Relaxed structures: F-43m CuI(100) on Cmcm BaZnOS(010)

4 cells of CuI(100) on 3 of BaZnOS(010), with [010] along [001]; the film is strained by +1.8% and −1.5% in the plane and −0.1% along its normal. The learned potential PET-MAD placed the film on the substrate, for up to three pairs of terminations. DFT then relaxed up to 6 Å on each side of the interface, with the rest of the substrate held and the rest of the film rigid, and the same atoms of each slab alone.

The interface (18 Ba, 28 Cu, 28 I, 18 O, 18 S and 18 Zn atoms), relaxed in r2SCAN+rVV10:
128
Lattice="0 6.0943 0 -11.7958 0 0 0 0 51.84" pbc="T T F"
S -9.831 1.525 6.548
S -5.899 1.525 6.548
S -1.967 1.525 6.548
Zn -7.866 1.521 7.716
Zn -3.934 1.521 7.716
Zn -0.002 1.521 7.716
Ba -9.829 4.568 7.716
Ba -5.896 4.568 7.716
Ba -1.965 4.568 7.716
O -7.868 3.073 9.01
O -3.936 3.073 9.01
O -0.004 3.073 9.01
O -7.867 6.058 8.999
O -3.935 6.058 8.999
O -0.003 6.058 8.999
Zn -7.864 4.57 10.298
Zn -3.932 4.57 10.298
Zn 0 4.57 10.298
Ba -9.826 1.526 10.354
Ba -5.894 1.526 10.354
Ba -1.962 1.526 10.354
S -9.83 4.571 11.494
S -5.898 4.571 11.494
S -1.966 4.571 11.494
S -7.864 1.524 12.946
S -3.932 1.524 12.946
S 0 1.524 12.946
Ba -7.864 4.571 14.058
Ba -3.932 4.571 14.058
Ba 0 4.571 14.058
Zn -9.83 1.524 14.165
Zn -5.898 1.524 14.165
Zn -1.966 1.524 14.165
O -9.83 0 15.429
O -5.898 0 15.429
O -1.966 0 15.429
O -9.83 3.047 15.429
O -5.898 3.047 15.429
O -1.966 3.047 15.429
Zn -9.83 4.571 16.693
Zn -5.898 4.571 16.693
Zn -1.966 4.571 16.693
Ba -7.864 1.524 16.801
Ba -3.932 1.524 16.801
Ba 0 1.524 16.801
S -7.864 4.571 17.913
S -3.932 4.571 17.913
S 0 4.571 17.913
S -1.958 1.527 19.328
S -9.829 1.504 19.351
S -5.911 1.54 19.359
Zn -3.92 1.554 20.542
Ba -9.839 4.53 20.493
Ba -5.895 4.602 20.496
Ba -1.959 4.576 20.474
Zn -7.877 1.516 20.583
Zn -0.004 1.483 20.567
O -3.903 0.068 21.805
O -11.752 6.071 21.841
O -7.931 0.022 21.874
O -0.035 2.949 21.86
O -7.826 3.002 21.878
O -3.949 3.033 21.85
Zn -0.053 4.51 23.091
Zn -7.882 4.557 23.117
Zn -3.865 4.626 23.056
Ba -9.849 1.388 23.246
Ba -5.882 1.619 23.211
Ba -1.978 1.546 23.255
S -5.866 4.721 24.15
S -9.859 4.365 24.225
S -1.975 4.606 24.26
Cu -10.53 4.523 26.346
Cu -5.305 4.96 26.289
I -3.532 0.378 27.129
I -9.368 0.479 27.209
I -0.632 3.183 27.234
I -6.651 3.097 27.306
Cu -8.039 4.842 28.631
Cu -2.1 4.833 28.626
Cu -5.015 1.731 28.794
Cu -10.945 1.798 28.82
I -6.538 0.212 30.218
I -0.642 0.224 30.201
I -9.454 3.338 30.238
I -3.554 3.327 30.192
Cu -7.997 1.774 31.702
Cu -2.099 1.774 31.702
Cu -10.946 4.822 31.702
Cu -5.048 4.822 31.702
I -9.471 0.251 33.196
I -3.573 0.251 33.196
I -6.522 3.298 33.196
I -0.624 3.298 33.196
Cu -10.946 1.774 34.691
Cu -5.048 1.774 34.691
Cu -7.997 4.822 34.691
Cu -2.099 4.822 34.691
I -6.522 0.251 36.185
I -0.624 0.251 36.185
I -9.471 3.298 36.185
I -3.573 3.298 36.185
Cu -7.997 1.774 37.679
Cu -2.099 1.774 37.679
Cu -10.946 4.822 37.679
Cu -5.048 4.822 37.679
I -9.471 0.251 39.174
I -3.573 0.251 39.174
I -6.522 3.298 39.174
I -0.624 3.298 39.174
Cu -10.946 1.774 40.668
Cu -5.048 1.774 40.668
Cu -7.997 4.822 40.668
Cu -2.099 4.822 40.668
I -9.473 3.309 42.128
I -3.575 3.309 42.128
I -6.519 0.265 42.19
I -0.621 0.265 42.19
Cu -7.973 1.857 43.797
Cu -2.075 1.857 43.797
Cu -10.906 4.858 43.796
Cu -5.008 4.858 43.796
Cu -8.526 4.264 44.469
Cu -2.628 4.264 44.469
I -9.486 0.354 45.272
I -3.588 0.354 45.272
I -6.38 3.242 45.289
I -0.482 3.242 45.289

The strained slab of F-43m CuI(100) alone (28 Cu and 28 I atoms), relaxed in r2SCAN+rVV10:
56
Lattice="0 6.0943 0 -11.7958 0 0 0 0 32" pbc="T T F"
I -9.33 0.303 6.894
I -3.433 0.305 6.905
I -6.542 3.197 6.925
I -0.64 3.191 6.918
Cu -11.476 5.378 7.71
Cu -5.582 5.386 7.723
Cu -10.919 1.692 8.393
Cu -5.024 1.696 8.396
Cu -7.963 4.783 8.395
Cu -2.061 4.78 8.394
I -9.472 3.287 9.997
I -3.573 3.288 9.998
I -6.524 0.244 10.056
I -0.628 0.245 10.058
Cu -7.999 1.778 11.519
Cu -2.101 1.778 11.519
Cu -10.948 4.825 11.519
Cu -5.05 4.825 11.519
I -9.474 0.254 13.013
I -3.576 0.254 13.013
I -6.525 3.301 13.013
I -0.627 3.301 13.013
Cu -10.948 1.778 14.507
Cu -5.05 1.778 14.507
Cu -7.999 4.825 14.507
Cu -2.101 4.825 14.507
I -6.525 0.254 16.002
I -0.627 0.254 16.002
I -9.474 3.301 16.002
I -3.576 3.301 16.002
Cu -7.999 1.778 17.496
Cu -2.101 1.778 17.496
Cu -10.948 4.825 17.496
Cu -5.05 4.825 17.496
I -9.474 0.254 18.991
I -3.576 0.254 18.991
I -6.525 3.301 18.991
I -0.627 3.301 18.991
Cu -10.948 1.778 20.485
Cu -5.05 1.778 20.485
Cu -7.999 4.825 20.485
Cu -2.101 4.825 20.485
I -9.475 3.312 21.945
I -3.577 3.312 21.945
I -6.521 0.269 22.007
I -0.623 0.269 22.007
Cu -7.975 1.861 23.614
Cu -2.078 1.861 23.614
Cu -10.909 4.861 23.613
Cu -5.011 4.861 23.613
Cu -8.529 4.267 24.286
Cu -2.631 4.267 24.286
I -9.488 0.357 25.089
I -3.59 0.357 25.089
I -6.383 3.245 25.106
I -0.485 3.245 25.106

The interface (18 Ba, 28 Cu, 28 I, 18 O, 18 S and 18 Zn atoms), relaxed in r2SCAN+rVV10:
128
Lattice="0 6.0943 0 -11.7958 0 0 0 0 56" pbc="T T F"
S -9.831 1.525 7.405
S -5.899 1.525 7.405
S -1.967 1.525 7.405
Zn -7.866 1.521 8.573
Zn -3.934 1.521 8.573
Zn -0.002 1.521 8.573
Ba -9.829 4.568 8.573
Ba -5.896 4.568 8.573
Ba -1.965 4.568 8.573
O -7.868 3.073 9.867
O -3.936 3.073 9.867
O -0.004 3.073 9.867
O -7.867 6.058 9.857
O -3.935 6.058 9.857
O -0.003 6.058 9.857
Ba -9.826 1.526 11.211
Ba -5.894 1.526 11.211
Ba -1.962 1.526 11.211
Zn -7.864 4.57 11.155
Zn -3.932 4.57 11.155
Zn 0 4.57 11.155
S -9.83 4.571 12.351
S -5.898 4.571 12.351
S -1.966 4.571 12.351
S -7.864 1.524 13.803
S -3.932 1.524 13.803
S 0 1.524 13.803
Ba -7.864 4.571 14.915
Ba -3.932 4.571 14.915
Ba 0 4.571 14.915
Zn -9.83 1.524 15.023
Zn -5.898 1.524 15.023
Zn -1.966 1.524 15.023
O -9.83 0 16.286
O -5.898 0 16.286
O -1.966 0 16.286
O -9.83 3.047 16.286
O -5.898 3.047 16.286
O -1.966 3.047 16.286
Zn -9.83 4.571 17.55
Zn -5.898 4.571 17.55
Zn -1.966 4.571 17.55
Ba -7.864 1.524 17.658
Ba -3.932 1.524 17.658
Ba 0 1.524 17.658
S -7.864 4.571 18.77
S -3.932 4.571 18.77
S 0 4.571 18.77
S -9.83 1.524 20.206
S -5.91 1.525 20.205
S -1.953 1.523 20.205
Zn -11.783 1.525 21.421
Zn -7.876 1.524 21.42
Zn -3.931 1.524 21.382
Ba -9.829 4.572 21.375
Ba -5.904 4.573 21.353
Ba -1.959 4.57 21.354
O -11.789 0.028 22.714
O -7.867 0.03 22.717
O -3.934 0.025 22.673
O -11.79 3.018 22.719
O -7.871 3.021 22.713
O -3.928 3.023 22.672
Ba -9.829 1.526 24.033
Ba -5.885 1.529 23.962
Ba -1.977 1.518 23.964
Zn -7.86 4.57 24.019
Zn -3.931 4.571 23.973
Zn -0.002 4.574 24.02
S -9.828 4.574 25.194
S -5.874 4.554 25.162
S -1.989 4.587 25.164
I -7.534 1.188 27.162
I -0.313 1.854 27.156
Cu -6.003 0.684 29.047
Cu -1.827 2.404 29.039
Cu -11.742 0.426 29.132
Cu -7.872 2.651 29.118
I -3.912 1.538 30.215
I -6.804 4.598 30.284
I -1.022 4.569 30.285
I -9.809 1.54 30.465
Cu -2.459 0.026 31.804
Cu -5.369 3.045 31.804
Cu -11.329 3.115 31.824
Cu -8.295 6.052 31.822
I -6.863 1.536 33.308
I -0.965 1.536 33.308
I -9.812 4.584 33.308
I -3.914 4.584 33.308
Cu -11.286 0.013 34.802
Cu -5.388 0.013 34.802
Cu -8.337 3.06 34.802
Cu -2.439 3.06 34.802
I -9.812 1.536 36.296
I -3.914 1.536 36.296
I -6.863 4.584 36.296
I -0.965 4.584 36.296
Cu -8.337 0.013 37.791
Cu -2.439 0.013 37.791
Cu -11.286 3.06 37.791
Cu -5.388 3.06 37.791
I -6.863 1.536 39.285
I -0.965 1.536 39.285
I -9.812 4.584 39.285
I -3.914 4.584 39.285
Cu -11.286 0.013 40.779
Cu -5.388 0.013 40.779
Cu -8.337 3.06 40.779
Cu -2.439 3.06 40.779
I -9.812 1.536 42.274
I -3.914 1.536 42.274
I -6.863 4.584 42.274
I -0.965 4.584 42.274
Cu -11.285 3.073 43.774
Cu -5.387 3.073 43.774
Cu -8.342 6.09 43.771
Cu -2.444 6.09 43.771
I -6.868 1.536 45.253
I -0.97 1.536 45.253
I -9.814 4.585 45.292
I -3.916 4.585 45.292
Cu -10.717 0.588 46.484
Cu -4.819 0.588 46.484
Cu -8.912 2.49 46.485
Cu -3.014 2.49 46.485
I -9.814 1.536 48.586
I -3.916 1.536 48.586

The strained slab of F-43m CuI(100) alone (28 Cu and 28 I atoms), relaxed in r2SCAN+rVV10:
56
Lattice="0 6.0943 0 -11.7958 0 0 0 0 35.84" pbc="T T F"
I -6.861 1.539 7.137
I -0.963 1.539 7.137
Cu -5.96 0.592 9.233
Cu -0.063 0.592 9.233
Cu -7.766 2.488 9.23
Cu -1.868 2.488 9.23
I -6.862 4.585 10.415
I -0.964 4.585 10.415
I -9.81 1.537 10.46
I -3.912 1.537 10.46
Cu -11.292 3.074 11.938
Cu -5.394 3.074 11.938
Cu -8.332 6.09 11.939
Cu -2.434 6.09 11.939
I -6.864 1.536 13.437
I -0.966 1.536 13.437
I -9.813 4.584 13.437
I -3.915 4.584 13.437
Cu -11.288 0.013 14.931
Cu -5.39 0.013 14.931
Cu -8.339 3.06 14.931
Cu -2.441 3.06 14.931
I -9.813 1.536 16.425
I -3.915 1.536 16.425
I -6.864 4.584 16.425
I -0.966 4.584 16.425
Cu -8.339 0.013 17.92
Cu -2.441 0.013 17.92
Cu -11.288 3.06 17.92
Cu -5.39 3.06 17.92
I -6.864 1.536 19.414
I -0.966 1.536 19.414
I -9.813 4.584 19.414
I -3.915 4.584 19.414
Cu -11.288 0.013 20.909
Cu -5.39 0.013 20.909
Cu -8.339 3.06 20.909
Cu -2.441 3.06 20.909
I -9.813 1.536 22.403
I -3.915 1.536 22.403
I -6.864 4.584 22.403
I -0.966 4.584 22.403
Cu -11.286 3.073 23.904
Cu -5.388 3.073 23.904
Cu -8.343 6.09 23.9
Cu -2.445 6.09 23.9
I -6.869 1.536 25.382
I -0.971 1.536 25.382
I -9.815 4.585 25.421
I -3.917 4.585 25.421
Cu -10.719 0.588 26.613
Cu -4.821 0.588 26.613
Cu -8.914 2.49 26.614
Cu -3.016 2.49 26.614
I -9.816 1.536 28.715
I -3.917 1.536 28.715
